Relaxed structures: amorphous SiO2/HfO2 with an oxide layer of 50% Li and 50% Te

Each slab has the added oxide between SiO2 below and HfO2 above. Learned potentials melted, quenched and relaxed it. DFT then relaxed only its middle, for up to 12 steps.

A slab (Hf24Li4O106Si24Te4), relaxed in r2SCAN:
162
Lattice="10.5 0 0 0 10.5 0 0 0 28" pbc="T T F"
O 4.816 9.271 5.01
O 5.303 1.534 5.136
O 2.946 6.941 5.233
O 7.318 10.379 5.221
O 1.127 8.597 5.324
O 5.71 4.229 5.437
Si 5.718 0.02 5.583
O 1.994 0.681 5.653
O 5.503 6.865 5.718
Si 4.252 7.87 5.726
O 0.053 6.23 5.8
O 7.854 5.862 5.936
Si 1.434 7.113 5.919
O 9.991 10.393 5.927
Si 5.011 2.874 6.018
O 3.381 3.003 5.984
O 0.699 2.908 6.093
Si 8.499 0.38 6.233
O 8.59 2.023 6.211
Si 6.28 5.552 6.224
Si 1.025 9.971 6.152
Si 2.096 2.129 6.409
Si 9.253 5.872 6.768
Si 9.8 2.844 6.94
O 5.594 0.103 7.207
O 3.852 8.416 7.192
O 9.397 4.352 7.307
O 1.685 7.072 7.538
O 5.571 2.79 7.563
O 1.512 9.627 7.682
O 8.112 10.235 7.676
O 6.005 5.307 7.825
O 2.183 1.842 8.014
O 9.069 6.907 8.031
Si 2.499 8.381 8.074
O 10.091 1.973 8.277
Si 6.66 10.375 8.388
Si 5.738 3.947 8.701
O 6.367 8.852 8.915
Si 0.989 1.683 9.138
O 7.119 3.534 9.381
O 6.268 0.869 9.584
O 2.748 8.757 9.621
Si 9.032 6.491 9.676
O 0.82 0.214 9.791
O 4.597 4.227 9.783
O 8.95 4.922 10.108
O 10.457 7.009 10.35
O 7.774 7.232 10.421
Si 6.561 8.319 10.412
Si 1.94 9.84 10.547
O 1.445 2.516 10.554
Si 7.877 3.571 10.853
O 5.127 7.646 10.9
O 8.101 1.874 10.971
Si 6.891 0.798 11.102
Li 0.012 4.319 11.126
O 3.014 0.404 11.18
O 2.42 6.743 11.305
O 6.981 9.634 11.293
Si 4.883 4.016 11.379
Si 0.93 7.385 11.619
Si 2.538 1.913 11.741
O 6.46 3.914 11.724
O 1.204 8.987 11.692
O 3.83 2.868 11.766
Si 3.971 6.886 11.77
O 9.023 3.787 12.137
O 4.438 5.383 12.117
O 5.97 1.195 12.35
Li 4.682 10.32 12.578
O 9.004 8.884 12.894
O 0.299 6.839 12.995
O 9.57 1.404 13.202
O 2.082 1.649 13.251
O 4.019 7.576 13.258
Si 9.127 2.959 13.536
Te 8.869 7.174 13.713
O 6.7 7.433 13.798
O 7.752 2.977 14.341
O 10.364 3.742 14.285
Te 9.378 10.337 14.305
Hf 6.108 1.778 14.414
O 4.62 0.183 14.452
Te 5.17 6.573 14.477
O 7.556 0.067 14.613
O 4.708 3.099 14.706
Hf 2.807 0.761 14.995
Li 6.074 9.431 15.056
O 1.428 9.838 15.159
O 9.014 8.05 15.369
O 4.931 7.938 15.671
Te 0.459 3.71 16.132
O 2.799 2.132 16.445
O 6.192 1.818 16.459
O 9.746 2.368 16.547
O 9.8 5.116 16.604
Hf 4.577 3.407 16.712
O 3.275 4.963 16.681
Li 7.769 3.159 16.796
O 6.223 4.646 16.768
O 9.806 10.26 16.893
O 3.059 10.225 16.983
Hf 1.159 9.136 17.07
O 6.4 9.61 17.058
Hf 8.336 8.838 17.331
O 2.567 7.722 17.492
Hf 4.47 8.762 17.494
O 10.231 7.855 17.824
O 7.799 7.063 17.957
Hf 6.336 0.903 18.329
Hf 9.804 1.186 18.425
O 4.593 2.095 18.404
Hf 3.016 5.924 18.367
Hf 9.743 6.005 18.438
Hf 2.753 1.191 18.46
O 7.994 2.013 18.469
O 1.049 2.217 18.548
Hf 6.389 5.677 18.451
O 4.873 7.117 18.451
O 1.116 5.231 18.816
O 1.188 10.153 18.826
O 8.191 10.007 18.938
O 4.597 4.676 18.956
O 8.174 4.787 18.98
O 4.67 10.077 18.985
O 2.886 0.778 20.568
O 6.382 0.774 20.569
O 9.886 0.773 20.574
O 2.888 6.028 20.575
O 6.384 6.024 20.578
O 9.883 6.024 20.578
O 2.881 3.501 20.77
O 6.382 3.5 20.769
O 9.887 3.497 20.769
O 6.385 8.747 20.768
O 9.883 8.748 20.765
O 2.882 8.752 20.773
Hf 1.133 4.612 21.062
Hf 4.632 4.614 21.063
Hf 8.136 4.614 21.06
Hf 1.132 9.864 21.055
Hf 4.635 9.862 21.056
Hf 8.133 9.863 21.055
Hf 2.883 2.025 22.155
Hf 6.382 2.026 22.153
Hf 9.884 2.027 22.156
Hf 2.883 7.278 22.16
Hf 6.385 7.276 22.16
Hf 9.884 7.28 22.157
O 1.141 0.732 22.528
O 4.635 0.732 22.527
O 8.127 0.735 22.525
O 1.14 5.984 22.532
O 4.634 5.981 22.537
O 8.135 5.984 22.533
O 1.132 3.172 22.588
O 4.629 3.172 22.584
O 8.135 3.174 22.58
O 1.129 8.425 22.582
O 4.635 8.421 22.581
O 8.134 8.425 22.581

A slab (Hf24Li4O106Si24Te4), relaxed in r2SCAN:
162
Lattice="10.5 0 0 0 10.5 0 0 0 29" pbc="T T F"
O 3.835 1.949 5.408
O 5.42 7.312 5.407
O 4.566 9.791 5.49
O 7.179 9.641 5.568
O 4.214 4.76 5.655
O 2.009 0.063 5.841
O 2.869 7.014 5.946
O 0.617 8.298 5.898
O 9.753 10.49 5.9
O 0.619 5.64 6.034
Si 5.799 8.831 5.973
Si 3.579 0.453 6.051
Si 4.319 6.324 6.15
O 7.817 1.751 6.257
Si 3.627 3.347 6.254
Si 8.202 0.136 6.38
O 2.006 3.444 6.432
Si 0.658 9.84 6.396
O 9.778 3.491 6.542
Si 1.352 7.005 6.494
Si 0.667 4.243 6.864
Si 8.435 2.931 7.242
O 3.978 0.544 7.629
O 4.425 3.103 7.65
O 5.976 8.555 7.566
O 7.401 4.099 7.765
O 4.625 6.351 7.753
O 0.725 9.852 8.005
O 8.092 10.269 7.975
O 1.272 7.04 8.128
Si 4.677 1.736 8.488
O 0.771 4.534 8.463
O 8.822 2.155 8.609
Si 5.634 7.336 8.579
O 6.238 1.427 8.812
Si 7.788 0.97 9.023
O 6.863 6.361 9.029
Si 7.763 5.077 9.063
O 9.252 5.771 9.101
Si 0.386 5.969 9.053
Si 1.38 9.982 9.487
O 2.84 9.304 9.635
O 3.948 1.981 9.876
O 1.499 1.051 9.989
O 4.907 7.745 9.962
O 7.201 4.306 10.384
O 1.013 6.132 10.495
O 0.347 9.236 10.463
O 7.964 0.497 10.569
Te 4.54 9.544 10.666
Si 2.705 1.69 10.859
O 4.645 4.312 11.522
Li 3.871 6.785 11.465
O 2.302 3.071 11.605
Si 6.289 4.429 11.72
O 6.385 9.192 11.725
O 3.39 0.67 11.918
Si 7.725 10.095 11.943
Si 0.954 6.149 12.094
Si 0.145 9.114 12.069
O 3.805 8.638 12.16
O 9.035 9.155 12.217
Si 3.272 4.094 12.405
O 2.466 5.541 12.481
O 6.369 5.864 12.465
O 0.792 7.679 12.535
O 10.173 5.334 12.629
O 6.914 3.254 12.651
O 0.978 10.172 12.942
Li 5.444 8.445 13.215
O 7.505 0.396 13.334
Hf 2.891 10.054 13.649
O 3.649 3.579 13.88
Si 9.501 5.592 14.115
Si 6.559 6.106 14.093
O 8.141 6.487 14.161
Te 7.388 3.078 14.512
O 5.415 7.104 14.545
O 4.845 9.696 14.537
O 9.085 4.109 14.627
O 2.917 1.196 14.842
O 5.553 1.885 14.759
O 6.358 4.663 14.888
O 0.15 6.323 14.937
O 2.401 8.64 14.93
Si 4.029 2.401 14.962
Hf 6.744 10.441 15.171
O 7.416 8.724 15.756
O 8.148 0.958 16.14
Hf 1.085 7.591 16.111
Hf 4.327 8.313 16.059
Li 9.875 10.477 16.165
O 3.826 2.821 16.499
O 2.997 6.97 16.671
O 10.364 8.708 17.04
Te 2.524 4.865 17.125
O 3.617 9.906 17.162
O 0.831 0.514 17.282
Hf 2.656 1.238 17.337
O 5.568 7.358 17.409
O 6.129 10.235 17.443
O 0.918 6.008 17.513
O 6.979 3.121 17.605
O 1.588 3.224 17.751
Hf 7.4 8.435 17.771
Te 7.493 4.917 17.979
Hf 7.546 1.228 18.117
O 8.535 6.934 18.442
O 3.615 5.156 18.606
O 8.527 9.868 18.6
O 9.133 4.51 18.842
O 9.292 1.698 18.853
O 3.692 1.271 18.988
Hf 10.486 10.174 18.957
Hf 4.787 10.11 19.135
Hf 10.358 6.525 19.21
Hf 4.734 6.846 19.245
Hf 0.172 3.058 19.25
O 3.674 8.414 19.419
Li 4.851 2.713 19.491
O 6.36 5.155 19.476
O 0.698 8.332 19.604
O 6.278 8.384 19.6
O 6.258 1.186 19.661
O 1.114 1.301 19.717
O 0.965 4.904 19.773
O 5.073 3.116 21.31
O 10.327 3.1 21.311
O 5.076 6.605 21.31
O 10.331 6.603 21.312
O 5.075 10.103 21.302
O 10.324 10.109 21.305
O 2.352 3.11 21.509
O 7.601 3.109 21.504
O 2.354 6.607 21.505
O 7.606 6.603 21.499
O 2.352 10.108 21.498
O 7.598 10.105 21.509
Hf 1.236 1.357 21.791
Hf 6.489 1.357 21.791
Hf 1.239 4.858 21.797
Hf 6.485 4.858 21.794
Hf 1.239 8.358 21.789
Hf 6.488 8.352 21.791
Hf 3.822 3.109 22.895
Hf 9.073 3.105 22.893
Hf 3.824 6.608 22.895
Hf 9.072 6.603 22.892
Hf 3.822 10.107 22.886
Hf 9.075 10.104 22.89
O 2.675 1.356 23.317
O 5.115 1.359 23.258
O 7.926 1.358 23.318
O 10.366 1.353 23.265
O 2.675 4.861 23.326
O 5.116 4.86 23.269
O 7.924 4.858 23.321
O 10.365 4.853 23.267
O 2.675 8.361 23.316
O 5.116 8.358 23.262
O 7.926 8.35 23.318
O 10.366 8.36 23.259

A slab (Hf24Li4O106Si24Te4), relaxed in r2SCAN:
162
Lattice="10.5 0 0 0 10.5 0 0 0 29" pbc="T T F"
O 3.696 0.195 5.367
O 1.957 2.213 5.404
O 0.95 10.071 5.454
O 6.264 9.827 5.567
O 7.103 7.134 5.74
O 8.821 9.131 5.75
Si 2.177 0.62 5.827
O 6.562 4.452 5.835
O 9.173 5.46 5.83
O 1.336 4.87 5.921
O 0.394 7.495 6.082
Si 5.102 0.3 6.223
O 3.919 3.954 6.179
Si 7.304 8.705 6.195
Si 10.387 9.056 6.238
O 5.554 1.892 6.343
Si 2.313 3.588 6.271
Si 7.601 5.665 6.277
Si 0.138 5.901 6.431
Si 5.445 3.518 6.637
O 2.238 0.575 7.435
O 4.855 10.169 7.707
O 2.057 3.175 7.818
O 6.982 8.707 7.808
O 10.259 9.547 7.78
O 7.612 5.646 7.899
O 0.058 5.784 8.046
O 5.776 3.847 8.227
Si 1.889 1.726 8.503
O 4.657 7.613 8.613
Si 5.565 8.991 8.573
O 0.335 1.472 8.899
O 2.082 7.083 8.93
Si 6.919 4.729 9.031
Si 10.296 10.442 9.109
Si 0.874 6.104 9.393
O 3.055 1.609 9.566
O 8.068 3.741 9.629
Si 3.456 7.382 9.736
O 8.896 0.026 9.909
O 1.543 4.783 10.103
O 5.828 9.505 10.073
O 6.316 5.655 10.189
O 0.826 9.735 10.171
O 10.463 6.821 10.542
O 3.188 8.745 10.615
O 3.682 6.055 10.698
Si 3.365 1.704 11.126
Si 8.548 3.613 11.168
Si 2.726 4.835 11.221
Si 1.968 9.611 11.309
Si 8.648 0.588 11.406
O 4.806 1.109 11.439
O 9.061 2.146 11.498
O 3.287 3.303 11.485
Si 5.703 10.259 11.506
O 9.745 4.595 11.608
Si 6.801 5.707 11.737
O 7.127 0.447 11.797
O 2.324 0.647 11.793
O 8.134 6.684 11.843
Si 9.721 6.221 11.869
O 7.258 4.148 12.038
O 9.465 10.357 12.595
O 2.19 5.236 12.719
O 5.784 6.356 12.736
O 1.59 8.832 12.671
O 5.365 9.229 12.686
O 10.3 6.52 13.298
Hf 6.406 7.942 13.81
Te 1.502 3.913 13.959
Si 9.076 10.023 14.142
Si 1.309 9.018 14.255
O 7.589 9.542 14.408
O 10.133 8.841 14.499
Te 7.728 3.011 14.593
O 1.632 0.018 14.735
O 6.635 4.519 14.815
O 3.051 3.602 14.858
Li 4.944 3.423 15.041
O 9.438 0.793 15.124
O 6.346 1.907 15.115
O 1.668 7.779 15.21
O 0.689 4.975 15.284
O 8.23 6.831 15.258
Hf 10.265 6.814 15.343
O 5.472 7.36 15.329
Li 6.647 0.247 15.975
O 8.74 3.368 16.128
Te 0.578 1.002 16.196
Hf 6.724 6.011 16.317
O 4.899 4.826 16.718
Te 3.155 5.666 16.682
O 0.38 9.867 17.049
O 0.084 7.057 17.438
O 3.332 7.247 17.741
O 6.262 10.147 17.682
O 10.001 1.714 17.788
O 6.296 7.288 17.807
O 3.286 2.005 17.956
O 7.552 5.082 18.002
O 3.181 9.731 17.958
O 6.622 2.42 18.09
Hf 1.567 8.524 18.144
Hf 8.574 3.286 18.169
O 2.71 4.655 18.174
Hf 4.954 8.793 18.336
Hf 4.779 3.272 18.396
Li 1.346 3.399 18.736
O 10.119 4.405 18.874
Hf 6.683 0.713 19.409
Hf 10.125 6.282 19.39
Hf 3.079 0.747 19.492
Hf 6.527 6.209 19.534
O 1.253 9.963 19.542
O 8.412 10.179 19.514
Hf 10.103 0.658 19.603
O 5.132 4.808 19.561
Li 3.512 5.957 19.79
O 1.296 7.324 19.806
O 4.934 10.125 19.832
O 8.477 2.221 19.93
O 8.409 7.067 19.925
O 1.394 2.003 19.989
O 4.838 2.095 20.004
O 5.011 7.487 19.969
O 3.155 0.92 21.621
O 6.66 0.92 21.622
O 10.158 0.92 21.623
O 3.163 6.171 21.622
O 6.664 6.17 21.618
O 10.16 6.169 21.62
O 3.163 3.448 21.822
O 6.665 3.449 21.819
O 10.163 3.448 21.82
O 3.162 8.699 21.816
O 6.661 8.698 21.813
O 10.163 8.698 21.816
Hf 1.412 2.336 22.107
Hf 4.915 2.338 22.106
Hf 8.413 2.336 22.108
Hf 1.413 7.587 22.103
Hf 4.912 7.587 22.101
Hf 8.412 7.586 22.101
Hf 3.164 4.922 23.208
Hf 6.665 4.925 23.206
Hf 10.163 4.922 23.208
Hf 3.161 10.174 23.206
Hf 6.661 10.171 23.205
Hf 10.161 10.172 23.206
O 1.409 0.968 23.58
O 4.909 0.969 23.578
O 8.411 0.969 23.582
O 1.412 3.776 23.636
O 4.916 3.778 23.632
O 8.413 3.779 23.633
O 1.413 6.217 23.576
O 4.915 6.218 23.575
O 8.412 6.221 23.579
O 1.411 9.027 23.628
O 4.912 9.027 23.629
O 8.409 9.028 23.625

A slab (Hf24Li4O106Si24Te4), relaxed in r2SCAN:
162
Lattice="10.5 0 0 0 10.5 0 0 0 29" pbc="T T F"
O 6.327 1.685 5.444
O 8.274 3.358 5.363
O 5.627 4.313 5.678
O 10.084 5.055 5.772
O 4.597 10.316 5.804
O 1.891 0.118 5.903
Si 6.782 3.162 5.935
O 0.167 2.249 6.077
Si 9.652 3.538 6.219
O 1.067 7.062 6.225
O 9.02 7.674 6.244
O 9.786 10.264 6.204
O 7.184 9.766 6.306
Si 5.993 0.391 6.372
O 3.271 8.268 6.444
O 3.303 5.57 6.519
Si 3.222 9.884 6.524
Si 0.534 0.724 6.606
Si 10.114 6.482 6.582
Si 8.67 9.215 6.735
Si 4.653 4.762 6.944
Si 2.508 6.942 6.936
O 6.888 3.154 7.563
O 4.352 3.371 7.78
O 9.363 3.619 7.802
O 5.704 0.952 7.896
O 5.41 5.811 7.91
O 3.261 10.345 8.076
O 0.81 0.624 8.236
O 9.987 6.098 8.174
Si 5.638 2.513 8.369
O 8.748 9.251 8.356
O 2.224 7.022 8.529
Si 9.175 4.836 8.841
O 6.569 7.898 8.854
Si 2.168 0.381 9.126
O 7.698 5.417 9.105
Si 6.348 6.304 9.11
Si 7.728 8.808 9.498
O 2.551 1.967 9.571
O 5.706 2.36 9.961
Si 2.494 6.55 10.076
O 2.864 4.867 10.229
O 9.782 4.409 10.274
O 7.22 10.124 10.28
O 5.646 6.147 10.536
O 1.942 9.959 10.451
O 3.481 7.789 10.607
O 8.458 7.833 10.56
Si 2.654 3.21 10.662
O 1.151 6.821 10.945
O 4.377 10.482 10.85
Si 5.03 1.46 11.157
Si 3.288 9.293 11.21
O 1.258 3.196 11.482
O 3.877 2.578 11.625
Si 10.362 3.998 11.727
Si 7.514 0.014 11.838
O 8.979 0.514 12.151
O 6.269 1.08 12.183
Si 8.29 7.753 12.16
Li 0.319 0.181 12.274
Te 5.83 5.611 12.431
O 9.258 3.15 12.543
Si 0.58 6.778 12.471
O 0.134 5.259 12.693
O 7.604 6.378 12.668
O 9.822 7.791 12.678
O 7.397 9.043 12.651
O 3.068 9.295 12.806
O 4.817 6.945 13.081
O 1.687 7.202 13.543
O 0.592 1.528 13.818
Te 9.226 2.015 14.111
Si 2.332 8.572 14.112
O 1.145 9.659 14.428
Te 5.105 3.18 14.518
O 5.929 4.911 14.597
Li 4.869 7.092 15.027
Si 1.058 0.613 15.18
O 3.498 3.308 15.417
O 9.457 3.367 15.38
O 3.243 8.304 15.397
Te 8.096 9.092 15.461
O 6.439 2.522 15.648
O 9.51 7.921 15.636
O 6.581 7.999 15.62
Li 7.743 4.42 15.652
O 2.398 0.955 15.966
O 10.227 0.875 16.065
Li 3.933 10.197 16.103
O 4.733 1.205 17.34
O 1.163 6.393 17.307
O 4.636 6.531 17.32
Hf 3.055 2.517 17.377
O 1.145 3.378 17.416
O 8.03 3.882 17.449
O 8.024 9.207 17.375
O 8.036 1.339 17.469
Hf 9.696 2.564 17.459
O 4.717 3.749 17.549
O 1.159 8.957 17.454
O 4.606 9.046 17.502
O 8.124 6.651 17.575
Hf 2.878 7.666 17.648
Hf 10.02 7.564 17.706
Hf 6.356 2.45 17.808
Hf 6.306 7.663 17.797
O 2.711 0.947 18.79
O 10.056 0.972 18.857
Hf 1.166 4.929 18.873
Hf 4.599 5.117 18.975
Hf 8.13 5.154 19.006
Hf 1.13 10.224 18.997
Hf 4.597 10.391 18.962
Hf 8.157 10.468 18.987
O 2.852 6.208 19.122
O 9.984 6.148 19.182
O 6.317 6.223 19.244
O 6.357 0.972 19.283
O 9.837 3.65 19.312
O 2.894 3.664 19.337
O 2.891 8.905 19.402
O 9.82 8.911 19.353
O 6.425 8.952 19.387
O 6.422 3.7 19.459
O 1.133 4.808 21.065
O 4.634 4.812 21.066
O 8.125 4.812 21.067
O 1.133 10.056 21.06
O 4.634 10.06 21.062
O 8.124 10.061 21.061
O 1.136 2.281 21.256
O 4.638 2.283 21.261
O 8.135 2.285 21.259
O 1.135 7.53 21.258
O 4.635 7.533 21.262
O 8.134 7.533 21.259
Hf 2.886 3.397 21.547
Hf 9.886 3.396 21.547
Hf 2.887 8.646 21.544
Hf 9.886 8.645 21.543
Hf 6.385 8.65 21.547
Hf 6.385 3.401 21.55
Hf 1.136 0.809 22.643
Hf 4.636 0.81 22.647
Hf 8.134 0.811 22.645
Hf 1.135 6.06 22.648
Hf 4.636 6.061 22.651
Hf 8.134 6.062 22.65
O 2.885 4.766 23.021
O 6.383 4.768 23.029
O 9.884 4.766 23.018
O 2.885 10.015 23.015
O 6.384 10.017 23.023
O 9.883 10.015 23.013
O 2.885 1.956 23.073
O 6.387 1.958 23.074
O 9.887 1.956 23.072
O 2.885 7.208 23.075
O 6.387 7.209 23.076
O 9.886 7.208 23.073

A slab (Hf24Li4O106Si24Te4), relaxed in r2SCAN:
162
Lattice="10.5 0 0 0 10.5 0 0 0 29" pbc="T T F"
O 10.432 10.447 5.172
O 2.629 0.649 5.273
O 0.204 5.222 5.27
O 7.85 9.579 5.295
O 2.8 4.302 5.389
O 0.784 2.546 5.45
O 5.471 4.987 5.501
O 8.093 5.905 5.461
O 9.876 7.841 5.623
O 6.049 7.687 5.654
O 5.212 10.276 5.669
Si 1.084 0.961 5.753
Si 1.238 4.073 5.851
Si 9.383 9.387 5.865
O 4.524 2.376 5.985
Si 6.55 6.152 5.968
Si 9.622 6.257 5.97
Si 4.026 0.804 6.141
Si 4.257 4.004 6.085
Si 6.425 9.243 6.053
O 1.032 0.646 7.341
O 1.184 4.244 7.463
O 9.28 9.691 7.47
O 4.113 4.438 7.642
O 6.723 6.075 7.562
O 9.85 6.064 7.589
O 3.598 0.367 7.674
O 6.734 9.429 7.655
Si 8.024 10.09 8.418
Si 2.177 0.593 8.463
O 7.815 1.216 8.509
Si 0.467 5.274 8.483
O 5.628 2.714 8.788
O 1.588 6.305 9.017
Si 4.704 4.019 9.071
Si 6.224 6.469 9.051
O 5.037 7.603 9.083
O 2.273 1.972 9.257
O 1.298 10.132 9.55
Si 6.882 2.03 9.593
O 10.378 4.453 9.72
O 5.629 5.139 9.697
O 8.855 9.636 9.809
O 3.537 3.938 10.177
O 7.34 6.829 10.177
Si 10.464 9.588 10.344
O 4.221 9.801 10.426
O 7.757 3.052 10.483
Si 1.546 6.952 10.498
O 0.268 7.972 10.462
Si 4.431 8.194 10.484
O 6.215 0.936 10.579
Si 2.71 2.647 10.65
O 2.959 7.605 10.81
Li 8.945 7.565 10.902
Si 4.846 0.509 11.314
Si 0.387 4.401 11.27
O 3.716 1.658 11.413
O 1.435 3.172 11.502
O 1.153 5.803 11.58
O 5.478 7.864 11.649
Si 6.797 6.897 11.833
O 10.315 10.01 11.896
Si 8.426 3.07 11.996
O 9.362 1.767 12.126
O 9.533 4.287 12.117
O 6.261 5.542 12.518
O 8.089 7.507 12.486
O 5.186 0.077 12.819
Si 9.344 0.364 12.93
O 7.794 10.398 13.051
O 7.381 3.145 13.169
Te 2.76 9.362 13.758
Si 6.415 10.352 13.909
O 2.593 0.932 13.997
O 3.647 7.564 14.058
Hf 6.459 4.569 14.237
O 4.836 3.297 14.304
Li 7.906 7.89 14.266
O 9.928 0.398 14.417
Te 3.106 4.721 14.525
O 6.301 8.887 14.547
O 1.175 8.898 14.58
Li 0.926 1.593 14.764
O 6.111 0.962 15.036
O 6.838 6.449 15.079
Hf 4.103 1.519 15.153
O 4.604 5.493 15.417
O 3.843 9.782 15.352
O 2.649 3.1 15.504
O 8.272 4.507 15.475
Li 0.042 5.081 15.468
O 1.809 5.758 15.474
Hf 4.999 7.609 15.474
O 0.127 3.206 15.869
O 8.927 8.044 15.951
Hf 10.323 9.54 16.032
O 1.18 0.648 16.689
Hf 8.079 6.354 16.717
Te 8.932 3.063 16.814
O 3.623 7.867 17.081
O 3.606 1.361 17.177
O 10.201 5.95 17.224
O 1.083 8.449 17.169
O 9.014 0.044 17.343
Hf 1.692 2.668 17.368
O 6.335 7.257 17.424
Hf 1.826 6.534 17.451
Hf 2.627 9.818 17.521
Te 7.204 10.116 17.502
O 2.539 4.528 17.661
O 8.21 4.484 17.919
O 6.589 1.248 18.153
O 10.353 3.151 18.32
O 4.581 9.868 18.49
O 5.258 3.236 18.597
Hf 5.075 7.936 18.795
Hf 4.726 1.406 19.015
O 3.854 6.405 19.03
Hf 3.915 4.461 19.203
Hf 9.825 5.149 19.166
O 7.104 9.336 19.228
O 2.754 2.609 19.291
O 1.169 6.17 19.3
O 2.037 9.862 19.305
O 8.338 6.278 19.697
O 5.445 4.827 20.825
O 5.592 7.941 20.751
O 0.371 4.416 20.879
O 2.878 7.996 21.016
O 0.47 0.999 21.05
O 5.69 1.031 21.073
O 2.956 4.534 21.076
O 0.451 7.943 21.086
O 2.896 0.878 21.162
Hf 2.055 2.742 21.303
Hf 1.849 6.197 21.322
Hf 6.882 9.691 21.309
O 8.15 4.235 21.365
Hf 1.767 9.693 21.386
Hf 7.091 6.061 21.493
O 8.126 8.087 21.536
O 8.201 0.603 21.961
Hf 4.365 7.969 22.43
Hf 7.003 2.54 22.451
Hf 9.729 4.42 22.549
Hf 4.485 4.67 22.584
Hf 9.788 7.762 22.587
Hf 4.417 0.783 22.683
Hf 9.962 1.083 22.682
O 0.726 2.746 22.829
O 3.642 2.747 22.754
O 0.535 6.172 22.891
O 3.222 6.287 22.92
O 5.714 6.499 22.867
O 5.661 9.506 22.879
O 8.595 6.112 23.01
O 3.111 9.63 22.992
O 0.134 9.657 23.035
O 8.813 2.692 23.391
O 6.174 4.026 23.371
O 5.943 1.473 23.691

A slab (Hf24Li4O106Si24Te4), relaxed in r2SCAN:
162
Lattice="10.5 0 0 0 10.5 0 0 0 29" pbc="T T F"
O 8.019 7.15 5.343
O 6.321 9.27 5.449
O 5.318 6.712 5.595
O 4.869 4.063 5.736
O 8.17 0.663 5.799
Si 6.573 7.713 5.921
O 5.598 1.404 5.971
O 0.346 6.641 5.991
O 3.066 2.214 6.149
Si 6.651 0.181 6.235
O 2.818 5.676 6.242
Si 4.449 5.534 6.336
O 0.367 1.914 6.387
Si 9.285 6.987 6.382
Si 4.62 2.615 6.468
O 8.524 3.012 6.568
Si 9.27 1.555 6.664
O 1.88 10.378 6.714
Si 1.857 1.486 6.946
Si 1.638 6.504 6.992
O 9.398 8.479 7.034
O 8.886 5.684 7.264
O 2.342 7.92 7.312
O 6.735 7.722 7.541
Si 8.494 4.187 7.68
O 6.513 10.289 7.834
O 4.791 5.529 7.931
Si 1.972 9.331 7.947
O 9.37 0.597 7.987
O 4.869 2.918 8.07
Si 9.541 9.507 8.29
O 7.057 4.287 8.381
O 2.27 1.735 8.534
O 1.124 5.967 8.459
O 9.59 3.572 8.709
Si 5.484 4.293 8.725
Si 6.81 8.898 8.651
O 0.569 9.319 8.783
O 3.149 9.835 8.939
O 8.335 9.098 9.307
Si 3.092 0.827 9.616
O 5.907 8.68 9.957
Si 0.991 5.908 10.095
O 4.431 1.521 10.218
Si 9.764 3.359 10.293
O 5.075 4.14 10.276
O 0.016 1.954 10.529
O 0.049 4.722 10.693
O 2.48 5.569 10.678
O 0.414 7.342 10.658
O 2.174 0.628 10.891
O 8.346 3.124 11.005
Li 8.433 10.118 11.123
Si 4.74 2.806 11.186
O 10.311 10.017 11.431
Si 0.742 0.901 11.524
Si 5.688 8.729 11.595
O 4.329 9.57 11.851
O 6.049 2.59 12.107
O 3.392 3.142 12.081
O 7.009 9.527 12.221
Si 7.45 3.438 12.326
O 5.594 7.284 12.271
O 2.449 7.647 12.33
O 7.239 5.012 12.366
Te 0.575 8.325 12.375
Te 3.017 5.835 12.51
O 1.048 1.812 12.872
O 1.684 9.805 12.939
Si 3.338 9.867 13.117
Si 2.608 2.279 13.299
O 3.525 0.961 13.402
O 1.516 5.396 13.458
O 8.29 2.82 13.612
Hf 6.667 6.355 13.76
Si 7.678 9.375 13.793
O 8.023 7.771 13.896
O 8.976 10.275 13.938
Li 10.067 1.313 14.222
O 3.714 9.036 14.406
O 2.491 3.182 14.579
O 6.722 4.652 14.933
O 6.578 9.833 14.893
O 5.536 6.991 15.238
Te 8.068 3.438 15.478
O 10.33 5.456 15.545
Hf 1.759 4.718 15.647
Li 8.295 0.461 15.702
O 3.203 6.023 15.765
Hf 4.814 9.803 15.881
O 9.797 1.941 15.978
O 6.972 1.976 15.953
O 3.773 0.91 16.302
Si 4.516 6.692 16.459
Te 10.117 6.801 16.912
O 4.368 8.205 17.109
O 2.06 3.529 17.256
O 8.464 0.195 17.649
O 5.122 5.737 17.622
O 1.174 5.987 17.593
O 8.644 5.921 17.72
O 5.551 10.336 17.736
O 1.378 0.665 17.869
Hf 10.035 1.621 17.928
Hf 6.691 1.497 17.994
Hf 3.142 1.83 17.957
O 5.158 2.74 18.209
O 8.171 2.842 18.325
Li 6.791 6.616 18.323
O 10.234 8.512 18.733
O 10.487 3.284 18.996
Hf 4.822 4.502 19.241
Hf 1.585 4.598 19.183
O 6.768 8.336 19.175
Hf 4.824 9.218 19.242
Hf 8.735 4.528 19.295
O 2.991 8.45 19.278
Hf 8.433 9.486 19.29
Hf 1.425 9.617 19.261
O 3.112 3.236 19.503
O 3.402 0.433 19.566
O 10.138 0.404 19.744
O 6.79 5.247 19.684
O 3.275 5.715 19.728
O 6.933 0.519 19.775
O 10.326 5.659 19.814
O 1.526 4.48 21.363
O 5.021 4.481 21.366
O 8.531 4.484 21.366
O 1.521 9.731 21.358
O 5.031 9.732 21.359
O 8.525 9.733 21.358
O 1.53 1.759 21.546
O 5.024 1.76 21.552
O 8.527 1.759 21.552
O 1.527 7.005 21.556
O 5.026 7.008 21.554
O 8.524 7.008 21.554
Hf 3.276 0.642 21.837
Hf 6.775 0.642 21.84
Hf 10.277 0.64 21.839
Hf 3.276 5.888 21.849
Hf 6.775 5.892 21.846
Hf 10.275 5.889 21.848
Hf 1.528 3.224 22.944
Hf 5.025 3.224 22.947
Hf 8.529 3.225 22.945
Hf 1.526 8.475 22.943
Hf 5.027 8.476 22.942
Hf 8.526 8.479 22.943
O 3.271 4.515 23.322
O 6.776 4.518 23.317
O 10.28 4.517 23.323
O 3.273 9.766 23.305
O 6.778 9.771 23.314
O 10.275 9.769 23.314
O 3.276 2.072 23.372
O 6.775 2.078 23.368
O 10.279 2.075 23.365
O 3.278 7.325 23.374
O 6.774 7.328 23.372
O 10.274 7.327 23.371
